Relaxed structures: P63/mmc Hf(0001) on Fd-3m YIr2(111)

3 cells of Hf(0001) on 1 of YIr2(111), with [01-10] along [10-1]; the film is strained by −3.6% and −3.6% in the plane and +1.4% along its normal. The learned potential PET-MAD placed the film on the substrate, for up to three pairs of terminations. DFT then relaxed up to 6 Å on each side of the interface, with the rest of the substrate held and the rest of the film rigid, and the same atoms of each slab alone.

The strained slab of P63/mmc Hf(0001) alone (Hf15), relaxed in r2SCAN+rVV10:
15
Lattice="5.3129 0 0 -2.6565 4.6011 0 0 0 24" pbc="T T F"
Hf 3.545 0.001 6.946
Hf 0.888 1.535 6.947
Hf -1.768 3.068 6.943
Hf 1.775 0.007 9.361
Hf -0.882 1.542 9.362
Hf 1.776 3.075 9.362
Hf 3.544 0.006 12.001
Hf 0.888 1.539 12.001
Hf -1.769 3.073 12.001
Hf -0.885 1.533 14.589
Hf 1.771 3.067 14.589
Hf -0.885 4.6 14.589
Hf 3.542 0.001 17.062
Hf 0.885 1.534 17.062
Hf -1.771 3.068 17.062

The interface (Hf15Ir12Y6), relaxed in r2SCAN+rVV10:
33
Lattice="5.3129 0 0 -2.6565 4.6011 0 0 0 38.4" pbc="T T F"
Ir 1.322 0.755 7.437
Ir 4.009 0.752 7.435
Ir 2.66 3.083 7.431
Y 0.005 3.065 8.701
Ir 2.662 1.535 9.552
Y -2.653 4.599 10.015
Ir -1.306 2.31 11.649
Ir 1.316 2.305 11.654
Ir 0.004 4.584 11.651
Y 0 0 13.296
Ir 0.003 3.065 13.88
Y 2.658 1.533 14.28
Ir -0.018 1.511 16.02
Ir 1.372 3.835 16.003
Ir -1.337 3.867 16.002
Y 2.659 1.537 17.509
Y 0.006 3.074 18.36
Ir 2.657 4.593 18.59
Hf 1.683 0.125 20.825
Hf 4.383 1.385 20.812
Hf 1.938 3.094 20.825
Hf 0.011 3.073 23.256
Hf 0.012 0.012 23.414
Hf 2.673 1.542 23.4
Hf 1.786 0.006 25.955
Hf -0.871 1.54 25.955
Hf 1.785 3.074 25.955
Hf 0.013 0 28.543
Hf 2.669 1.534 28.543
Hf 0.013 3.067 28.543
Hf 1.783 0.001 31.016
Hf -0.874 1.535 31.016
Hf 1.783 3.068 31.016

The interface (Hf15Ir12Y6), relaxed in r2SCAN+rVV10:
33
Lattice="5.3129 0 0 -2.6565 4.6011 0 0 0 38.4" pbc="T T F"
Ir -2.643 4.596 7.131
Y 0.004 3.06 7.543
Ir 1.34 0.761 9.198
Ir 3.983 0.769 9.19
Ir 2.653 3.05 9.179
Y 0 3.063 10.824
Ir 2.659 1.529 11.377
Y 2.656 4.596 11.875
Ir 2.656 0 13.545
Ir -1.328 2.301 13.545
Ir 1.328 2.301 13.545
Y 2.656 4.6 15.12
Ir 0.002 3.064 15.749
Y 2.664 1.527 16.086
Ir 0.002 1.506 17.901
Ir -1.349 3.833 17.913
Ir 1.347 3.846 17.901
Y 2.655 1.524 19.061
Hf 0.002 3.063 20.369
Hf -2.646 4.593 20.574
Hf 2.652 1.536 21.693
Hf -1.672 3.256 23.622
Hf 0.687 1.536 23.651
Hf 0.996 4.441 23.651
Hf 2.653 1.531 26.226
Hf -0.004 3.065 26.226
Hf 2.653 4.599 26.226
Hf 0.88 1.525 28.814
Hf 3.537 3.059 28.814
Hf 0.88 4.592 28.814
Hf 2.65 1.526 31.287
Hf -0.006 3.06 31.287
Hf 2.65 4.594 31.287
